Relaxed structures from a DFT study of the etch step (*N)2(*NH)Si(OH) + HF(g) → (*N)2(*NH)SiF + H2O(g) (HF replacing OH) on β-Si3N4(0001) with 6.0 NH2 and 6.0 NH per nm²

They can include metastable forms, forms that only their symmetry keeps from distorting, and reference structures, such as a clean host or a free molecule. Many lattices were held, and may come from another functional. Learned potentials proposed many of the starting structures, and made any amorphous part.

A slab (1 F, 45 H, 68 N, 1 O and 45 Si atoms), relaxed in r2SCAN+rVV10 with the first 60 atoms held:
160
Lattice="13.1581 0 0 -6.5791 11.3953 0 0 0 25" pbc="T T F"
H 10.907 0.976 6
H 6.859 1.361 6
H 1.971 1.461 6
H 4.328 4.775 6
H 0.28 5.159 6
H 8.55 5.26 6
H -2.251 8.573 6
H 6.859 8.958 6
H 1.971 9.058 6
H 4.546 1.866 6.36
H -0.657 2.727 6.36
H 9.269 3.005 6.359
H -2.033 5.664 6.36
H 5.922 6.525 6.36
H 2.689 6.803 6.359
H 4.546 9.463 6.36
H -0.657 10.323 6.36
H -3.89 10.602 6.359
N 8.772 0 7.197
Si 10.487 0.212 7.197
Si 7.731 1.379 7.197
Si 1.52 2.207 7.197
N -0.203 2.392 7.197
N 4.609 2.426 7.197
N 8.752 2.779 7.197
N 2.193 3.798 7.197
Si 3.908 4.011 7.197
Si 1.152 5.177 7.197
Si 8.099 6.006 7.197
N -1.97 6.225 7.197
N 6.376 6.191 7.197
N 2.173 6.577 7.197
N -4.386 7.597 7.197
Si -2.672 7.809 7.197
Si 7.731 8.975 7.197
Si 1.52 9.804 7.197
N -0.203 9.989 7.197
N 4.609 10.023 7.197
N -4.406 10.375 7.197
N 4.386 0 8.649
N 10.985 1.02 8.649
N 1.97 1.372 8.649
N 6.783 1.406 8.649
Si 5.059 1.591 8.649
Si -1.152 2.42 8.649
Si 9.251 3.586 8.649
N -2.193 3.799 8.649
N 4.406 4.818 8.649
N 0.203 5.205 8.649
N 8.549 5.171 8.649
Si -1.52 5.389 8.649
Si 5.427 6.218 8.649
Si 2.672 7.384 8.649
N 4.386 7.597 8.649
N -2.173 8.617 8.649
N 1.97 8.969 8.649
N 6.782 9.003 8.649
Si 5.059 9.188 8.649
Si -1.152 10.017 8.649
Si -3.908 11.183 8.649
N 8.772 0.001 10.129
Si 10.493 0.201 10.103
Si 7.74 1.392 10.102
Si 1.504 2.212 10.088
N -0.22 2.392 10.093
N 4.617 2.413 10.095
N 8.758 2.796 10.096
N 2.193 3.799 10.129
Si 3.914 4 10.103
Si 1.158 5.191 10.104
Si 8.083 6.006 10.102
N -1.959 6.213 10.096
N 6.358 6.19 10.096
N 2.182 6.591 10.095
N 8.77 7.597 10.129
Si -2.666 7.796 10.1
Si 7.736 8.985 10.102
Si 1.509 9.805 10.102
N -0.217 9.988 10.092
N 4.618 10.01 10.095
N -4.393 10.383 10.095
N 1.954 1.37 11.532
Si -3.901 11.198 11.545
N 4.392 -0.001 11.646
N 10.987 1.004 11.555
N 6.796 1.42 11.556
Si 5.079 1.588 11.554
Si -1.169 2.409 11.553
Si 9.244 3.608 11.559
N -2.194 3.801 11.648
N 4.409 4.798 11.561
N 0.219 5.215 11.558
N 8.533 5.182 11.558
Si -1.498 5.386 11.559
Si 5.414 6.206 11.56
Si 2.665 7.398 11.559
N -2.174 8.607 11.553
N 1.955 8.974 11.555
N 6.798 9.035 11.561
Si 5.073 9.188 11.56
Si -1.156 10.004 11.553
N 4.386 7.598 11.65
N -0.158 2.409 12.93
N 4.554 2.45 12.934
N 8.749 2.733 12.94
N 6.423 6.226 12.939
N -2.01 6.258 12.937
N 2.164 6.52 12.936
N -0.152 10.018 12.934
N 4.564 10.057 12.94
Si 10.482 0.236 13.029
Si 7.727 1.366 13.019
Si 1.531 2.224 12.968
Si 3.892 4.026 13.027
Si 1.135 5.158 13.037
Si 8.119 6.022 13.019
Si -2.675 7.823 13.015
Si 7.719 8.975 13.028
Si 1.543 9.808 13.019
N -4.393 10.359 12.977
N 8.774 0.004 13.179
N 2.189 3.787 13.177
N -4.384 7.617 13.175
H 9.512 2.679 13.618
H -0.503 3.063 13.633
H -2.412 5.626 13.631
H 2.907 6.494 13.636
H 6.077 6.896 13.627
H 4.149 9.424 13.626
H -3.571 10.179 13.568
H -0.492 10.698 13.615
H 4.233 1.82 13.664
H 1.907 0.351 14.042
O 1.987 1.315 14.289
N 10.897 1.142 14.433
N 6.722 1.297 14.425
N 4.325 4.918 14.432
N 0.167 5.073 14.441
N 8.688 5.196 14.424
N -2.249 8.752 14.408
N 6.72 8.909 14.429
N 2.102 8.975 14.423
H -1.269 8.957 14.55
H 6.102 2.078 14.592
H 8.389 4.239 14.555
H 5.301 5.131 14.587
H 1.781 8.028 14.574
H 6.05 9.656 14.556
H 11.858 1.368 14.651
H -0.517 5.774 14.671
H 0.472 4.52 15.23
H 10.394 0.882 15.271
H 7.214 1.041 15.272
H 3.856 4.636 15.283
H 8.628 5.725 15.284
H -2.694 8.456 15.267
H 7.22 8.72 15.288
H 2.082 9.514 15.278
H 1.124 1.81 15.471
F 0.509 2.229 16.094

A slab (1 F, 45 H, 68 N, 1 O and 45 Si atoms), relaxed in r2SCAN+rVV10 with the first 60 atoms held:
160
Lattice="13.1581 0 0 -6.5791 11.3953 0 0 0 25" pbc="T T F"
H 10.907 0.976 6
H 6.859 1.361 6
H 1.971 1.461 6
H 4.328 4.775 6
H 0.28 5.159 6
H 8.55 5.26 6
H -2.251 8.573 6
H 6.859 8.958 6
H 1.971 9.058 6
H 4.546 1.866 6.36
H -0.657 2.727 6.36
H 9.269 3.005 6.359
H -2.033 5.664 6.36
H 5.922 6.525 6.36
H 2.689 6.803 6.359
H 4.546 9.463 6.36
H -0.657 10.323 6.36
H -3.89 10.602 6.359
N 8.772 0 7.197
Si 10.487 0.212 7.197
Si 7.731 1.379 7.197
Si 1.52 2.207 7.197
N -0.203 2.392 7.197
N 4.609 2.426 7.197
N 8.752 2.779 7.197
N 2.193 3.798 7.197
Si 3.908 4.011 7.197
Si 1.152 5.177 7.197
Si 8.099 6.006 7.197
N -1.97 6.225 7.197
N 6.376 6.191 7.197
N 2.173 6.577 7.197
N -4.386 7.597 7.197
Si -2.672 7.809 7.197
Si 7.731 8.975 7.197
Si 1.52 9.804 7.197
N -0.203 9.989 7.197
N 4.609 10.023 7.197
N -4.406 10.375 7.197
N 4.386 0 8.649
N 10.985 1.02 8.649
N 1.97 1.372 8.649
N 6.783 1.406 8.649
Si 5.059 1.591 8.649
Si -1.152 2.42 8.649
Si 9.251 3.586 8.649
N -2.193 3.799 8.649
N 4.406 4.818 8.649
N 0.203 5.205 8.649
N 8.549 5.171 8.649
Si -1.52 5.389 8.649
Si 5.427 6.218 8.649
Si 2.672 7.384 8.649
N 4.386 7.597 8.649
N -2.173 8.617 8.649
N 1.97 8.969 8.649
N 6.782 9.003 8.649
Si 5.059 9.188 8.649
Si -1.152 10.017 8.649
Si -3.908 11.183 8.649
Si 10.493 0.199 10.102
Si 7.739 1.388 10.107
Si 1.507 2.216 10.088
N -0.218 2.388 10.097
N 4.619 2.415 10.097
N 8.761 2.793 10.093
N 2.193 3.804 10.125
Si 3.915 4.001 10.102
Si 1.159 5.194 10.101
Si 8.083 6.005 10.102
N -1.96 6.212 10.094
N 6.358 6.187 10.096
N 2.179 6.595 10.096
N 8.771 7.595 10.129
Si -2.668 7.796 10.099
Si 7.734 8.983 10.102
Si 1.507 9.806 10.102
N -0.219 9.988 10.096
N 4.617 10.009 10.095
N -4.402 10.387 10.094
N 2.194 11.394 10.124
N 1.972 1.39 11.535
Si -1.169 10.01 11.55
Si -3.911 11.201 11.546
N 4.385 0.003 11.64
N 10.989 0.997 11.557
N 6.802 1.414 11.563
Si 5.086 1.587 11.555
Si -1.161 2.395 11.562
Si 9.252 3.603 11.552
N -2.183 3.793 11.648
N 4.402 4.802 11.559
N 0.217 5.218 11.556
N 8.539 5.179 11.554
Si -1.503 5.381 11.553
Si 5.412 6.207 11.558
Si 2.661 7.405 11.56
N -2.177 8.605 11.554
N 1.942 8.975 11.56
N 6.791 9 11.552
Si 5.072 9.184 11.558
N 4.381 7.597 11.651
N 4.552 2.453 12.927
N 8.76 2.741 12.932
N -2.023 6.249 12.93
N 6.419 6.214 12.94
N 2.166 6.53 12.944
N -0.172 10.009 12.939
N 4.562 10.053 12.938
N -4.443 10.34 12.915
Si 10.464 0.227 13.024
Si 7.733 1.384 13.046
Si 1.543 2.236 12.962
N -0.146 2.391 12.95
Si 3.899 4.025 13.025
Si 1.139 5.169 13.021
Si 8.115 6.006 13.019
Si -2.693 7.819 13.004
Si 7.713 8.966 13.021
Si 1.528 9.812 13.023
N 8.759 0 13.157
N 2.191 3.804 13.173
N 8.766 7.603 13.18
H 9.509 2.704 13.624
H -0.484 3.071 13.633
H -2.451 5.616 13.608
H 2.922 6.487 13.629
H 6.083 6.895 13.623
H 4.164 9.421 13.634
H 4.436 1.844 13.731
H -3.888 10.543 13.735
H -0.601 10.553 13.681
F 2.016 1.402 14.267
N 10.884 1.133 14.426
N 4.334 4.914 14.435
N 0.138 5.071 14.421
N 8.684 5.184 14.428
N 6.73 8.899 14.437
N 2.071 8.992 14.439
N 6.906 1.553 14.537
N -2.18 8.634 14.471
H 11.856 1.296 14.642
H 6.371 2.411 14.602
H 8.397 4.224 14.568
H 5.309 5.143 14.571
H -0.55 5.795 14.573
H 1.777 8.036 14.586
H -1.169 8.633 14.573
H 6.086 9.664 14.583
H 6.339 0.816 14.94
H -2.328 10.374 15.026
H 3.529 0.347 15.267
H 10.332 0.938 15.25
H 3.894 4.608 15.293
H 0.612 4.812 15.276
H 8.604 5.718 15.284
H -2.585 8.16 15.275
H 7.246 8.694 15.283
H 2.018 9.54 15.289
O -2.193 11.305 15.332

A slab (1 F, 45 H, 68 N, 1 O and 45 Si atoms), relaxed in r2SCAN+rVV10 with the first 60 atoms held:
160
Lattice="13.1581 0 0 -6.5791 11.3953 0 0 0 25" pbc="T T F"
H 10.907 0.976 6
H 6.859 1.361 6
H 1.971 1.461 6
H 4.328 4.775 6
H 0.28 5.159 6
H 8.55 5.26 6
H -2.251 8.573 6
H 6.859 8.958 6
H 1.971 9.058 6
H 4.546 1.866 6.36
H -0.657 2.727 6.36
H 9.269 3.005 6.359
H -2.033 5.664 6.36
H 5.922 6.525 6.36
H 2.689 6.803 6.359
H 4.546 9.463 6.36
H -0.657 10.323 6.36
H -3.89 10.602 6.359
N 8.772 0 7.197
Si 10.487 0.212 7.197
Si 7.731 1.379 7.197
Si 1.52 2.207 7.197
N -0.203 2.392 7.197
N 4.609 2.426 7.197
N 8.752 2.779 7.197
N 2.193 3.798 7.197
Si 3.908 4.011 7.197
Si 1.152 5.177 7.197
Si 8.099 6.006 7.197
N -1.97 6.225 7.197
N 6.376 6.191 7.197
N 2.173 6.577 7.197
N -4.386 7.597 7.197
Si -2.672 7.809 7.197
Si 7.731 8.975 7.197
Si 1.52 9.804 7.197
N -0.203 9.989 7.197
N 4.609 10.023 7.197
N -4.406 10.375 7.197
N 4.386 0 8.649
N 10.985 1.02 8.649
N 1.97 1.372 8.649
N 6.783 1.406 8.649
Si 5.059 1.591 8.649
Si -1.152 2.42 8.649
Si 9.251 3.586 8.649
N -2.193 3.799 8.649
N 4.406 4.818 8.649
N 0.203 5.205 8.649
N 8.549 5.171 8.649
Si -1.52 5.389 8.649
Si 5.427 6.218 8.649
Si 2.672 7.384 8.649
N 4.386 7.597 8.649
N -2.173 8.617 8.649
N 1.97 8.969 8.649
N 6.782 9.003 8.649
Si 5.059 9.188 8.649
Si -1.152 10.017 8.649
Si -3.908 11.183 8.649
N 8.772 0.001 10.129
Si 10.493 0.201 10.103
Si 7.74 1.392 10.102
Si 1.503 2.212 10.088
N -0.22 2.392 10.093
N 4.617 2.413 10.096
N 8.758 2.796 10.096
N 2.192 3.799 10.128
Si 3.914 4 10.103
Si 1.158 5.191 10.104
Si 8.084 6.006 10.102
N -1.959 6.213 10.096
N 6.358 6.191 10.096
N 2.182 6.591 10.095
N 8.771 7.597 10.13
Si -2.666 7.796 10.1
Si 7.737 8.985 10.102
Si 1.509 9.804 10.102
N -0.217 9.988 10.092
N 4.618 10.01 10.095
N -4.393 10.383 10.095
N 1.954 1.37 11.532
Si -3.902 11.198 11.545
N 4.391 -0.001 11.646
N 10.988 1.004 11.556
N 6.796 1.421 11.556
Si 5.079 1.588 11.554
Si -1.169 2.409 11.553
Si 9.245 3.608 11.558
N -2.194 3.802 11.647
N 4.41 4.798 11.56
N 0.219 5.215 11.557
N 8.532 5.182 11.558
Si -1.498 5.386 11.559
Si 5.414 6.206 11.56
Si 2.665 7.398 11.56
N -2.175 8.607 11.553
N 1.954 8.974 11.556
N 6.798 9.035 11.561
Si 5.073 9.187 11.559
Si -1.156 10.004 11.553
N 4.386 7.598 11.65
N -0.158 2.412 12.93
N 4.555 2.45 12.935
N 8.75 2.732 12.94
N 6.423 6.225 12.939
N -2.009 6.259 12.937
N 2.164 6.52 12.938
N -0.153 10.018 12.935
N 4.563 10.055 12.939
Si 10.481 0.235 13.028
Si 7.727 1.366 13.019
Si 1.531 2.224 12.967
Si 3.893 4.026 13.026
Si 1.135 5.158 13.036
Si 8.119 6.021 13.02
Si -2.676 7.824 13.015
Si 7.719 8.974 13.028
Si 1.542 9.808 13.02
N -4.394 10.358 12.977
N 8.774 0.003 13.18
N 2.189 3.788 13.174
N -4.384 7.617 13.174
H 9.513 2.679 13.618
H -0.499 3.076 13.626
H -2.406 5.627 13.633
H 2.908 6.49 13.636
H 6.077 6.895 13.626
H 4.147 9.422 13.624
H -3.573 10.181 13.569
H -0.493 10.7 13.615
H 4.233 1.82 13.663
H 1.903 0.355 14.047
O 1.989 1.318 14.289
N 10.902 1.141 14.43
N 6.723 1.297 14.426
N 4.324 4.919 14.432
N 0.162 5.064 14.437
N 8.688 5.197 14.424
N -2.251 8.754 14.408
N 6.719 8.907 14.429
N 2.1 8.975 14.424
H 11.866 1.371 14.63
H 6.103 2.078 14.594
H 8.391 4.239 14.557
H 5.3 5.132 14.586
H 1.781 8.028 14.574
H -1.271 8.959 14.551
H 6.049 9.653 14.558
H -0.511 5.775 14.671
H 0.48 4.52 15.228
H 10.414 0.877 15.275
H 7.218 1.042 15.272
H 3.857 4.632 15.283
H 8.634 5.725 15.285
H -2.699 8.464 15.267
H 7.215 8.71 15.288
H 2.076 9.515 15.279
H 1.166 1.853 15.48
F 0.586 2.307 16.111
